Relaxed surfaces of Co2FeGe (Fm-3m)

Miller indices refer to the conventional cell with roughly a = 5.7 Å. A slab's termination, or an adsorbate's site, needn't be the most stable one. Unless it was free, the lattice is the bulk crystal's, which may come from another functional.

A (210) slab (12 Co, 6 Fe and 6 Ge atoms, net moment 32.6 μB), relaxed in RPBE with the first 12 atoms held:
24
Lattice="5.7937 0 0 -2.8969 6.4776 0 0 0 21.2653" pbc="T T F"
Co 1.365 1.861 6.016
Co 4.428 1.861 6.016
Ge 2.897 6.332 6.336
Fe 2.897 0.021 6.504
Co -1.438 4.527 7.2
Co 1.438 4.527 7.2
Fe 0 2.591 7.763
Ge 2.897 2.591 7.763
Co 1.448 0.648 8.411
Co 4.345 0.648 8.411
Ge 0 5.182 9.059
Fe 2.897 5.182 9.059
Co -1.457 3.276 9.771
Co 1.457 3.276 9.771
Ge 0 1.303 10.284
Fe 2.897 1.288 10.323
Co -1.464 5.812 10.996
Co 1.464 5.812 10.996
Fe 0 3.927 11.748
Ge 2.897 3.858 11.792
Co 1.416 1.889 12.153
Co 4.378 1.889 12.153
Fe 0 0.032 12.832
Ge 2.897 0.069 12.922

A (210) slab (12 Co, 6 Fe and 6 Ge atoms, net moment 32.6 μB), relaxed in RPBE with the first 12 atoms held:
24
Lattice="5.7937 0 0 -2.8969 6.4776 0 0 0 21.2653" pbc="T T F"
Ge 2.897 0.069 5.815
Fe 0 0.04 5.921
Co 1.426 1.911 6.585
Co 4.367 1.911 6.585
Ge 2.897 3.87 7.023
Fe 0 3.927 7.051
Co -1.448 5.83 7.763
Co 1.448 5.83 7.763
Ge 0 1.296 8.411
Fe 2.897 1.296 8.411
Co -1.448 3.239 9.059
Co 1.448 3.239 9.059
Ge 0 5.172 9.714
Fe 2.897 5.173 9.735
Co 1.438 0.628 10.328
Co 4.356 0.628 10.328
Fe 0 2.61 10.994
Ge 2.897 2.614 11.029
Co -1.43 4.535 11.584
Co 1.43 4.535 11.584
Fe 2.897 0.037 12.243
Ge 2.897 6.338 12.427
Co 1.359 1.862 12.742
Co 4.435 1.862 12.742

A (210) slab with H added as an adsorbate (12 Co, 6 Fe, 6 Ge and 1 H atoms, net moment 32.4 μB), relaxed in RPBE with the first 12 atoms held:
25
Lattice="5.7937 0 0 -2.8969 6.4776 0 0 0 21.2653" pbc="T T F"
Ge 2.897 0.069 5.815
Fe 0 0.04 5.921
Co 1.426 1.911 6.585
Co 4.367 1.911 6.585
Ge 2.897 3.87 7.023
Fe 0 3.927 7.051
Co -1.448 5.83 7.763
Co 1.448 5.83 7.763
Ge 0 1.296 8.411
Fe 2.897 1.296 8.411
Co -1.448 3.239 9.059
Co 1.448 3.239 9.059
Ge 0 5.17 9.717
Fe 2.897 5.172 9.73
Co 1.443 0.627 10.33
Co 4.35 0.627 10.33
Fe 0 2.599 11.022
Ge 2.897 2.621 10.998
Co -1.431 4.531 11.577
Co 1.431 4.531 11.577
Fe 0 6.474 12.282
Ge 2.897 6.361 12.404
Co 1.408 1.853 12.769
Co 4.386 1.853 12.769
H 2.897 1.311 13.571

A (210) slab with H added as an adsorbate (12 Co, 6 Fe, 6 Ge and 1 H atoms, net moment 32.2 μB), relaxed in RPBE with the first 12 atoms held:
25
Lattice="5.7937 0 0 -2.8969 6.4776 0 0 0 21.2653" pbc="T T F"
Co 1.365 1.861 6.016
Co 4.428 1.861 6.016
Ge 2.897 6.332 6.336
Fe 2.897 0.021 6.504
Co -1.438 4.527 7.2
Co 1.438 4.527 7.2
Fe 0 2.591 7.763
Ge 2.897 2.591 7.763
Co 1.448 0.648 8.411
Co 4.345 0.648 8.411
Ge 0 5.182 9.059
Fe 2.897 5.182 9.059
Co -1.451 3.28 9.781
Co 1.451 3.28 9.781
Ge 0 1.296 10.262
Fe 2.897 1.307 10.347
Co -1.456 5.817 10.987
Co 1.456 5.817 10.987
Ge 2.897 3.844 11.775
Fe 0 3.961 11.785
Co 1.361 1.886 12.172
Co 4.432 1.886 12.172
Fe 2.897 6.436 12.827
Ge 2.897 0.091 12.899
H 0 2.561 13.042

A (210) slab with N added as an adsorbate (12 Co, 6 Fe, 6 Ge and 1 N atoms, net moment 31.8 μB), relaxed in RPBE with the first 12 atoms held:
25
Lattice="5.7937 0 0 -2.8969 6.4776 0 0 0 21.2653" pbc="T T F"
Ge 2.897 0.069 5.815
Fe 0 0.04 5.921
Co 1.426 1.911 6.585
Co 4.367 1.911 6.585
Ge 2.897 3.87 7.023
Fe 0 3.927 7.051
Co -1.448 5.83 7.763
Co 1.448 5.83 7.763
Ge 0 1.296 8.411
Fe 2.897 1.296 8.411
Co -1.448 3.239 9.059
Co 1.448 3.239 9.059
Ge 0 5.185 9.713
Fe 2.897 5.173 9.78
Co 1.451 0.61 10.379
Co 4.342 0.61 10.379
Fe 0 2.565 10.831
Ge 2.897 2.647 11.004
Co -1.353 4.541 11.697
Co 1.353 4.541 11.697
Fe 2.897 0.104 12.367
N 0 3.381 12.535
Ge 2.897 6.382 12.493
Co 1.339 1.986 12.696
Co 4.455 1.986 12.696
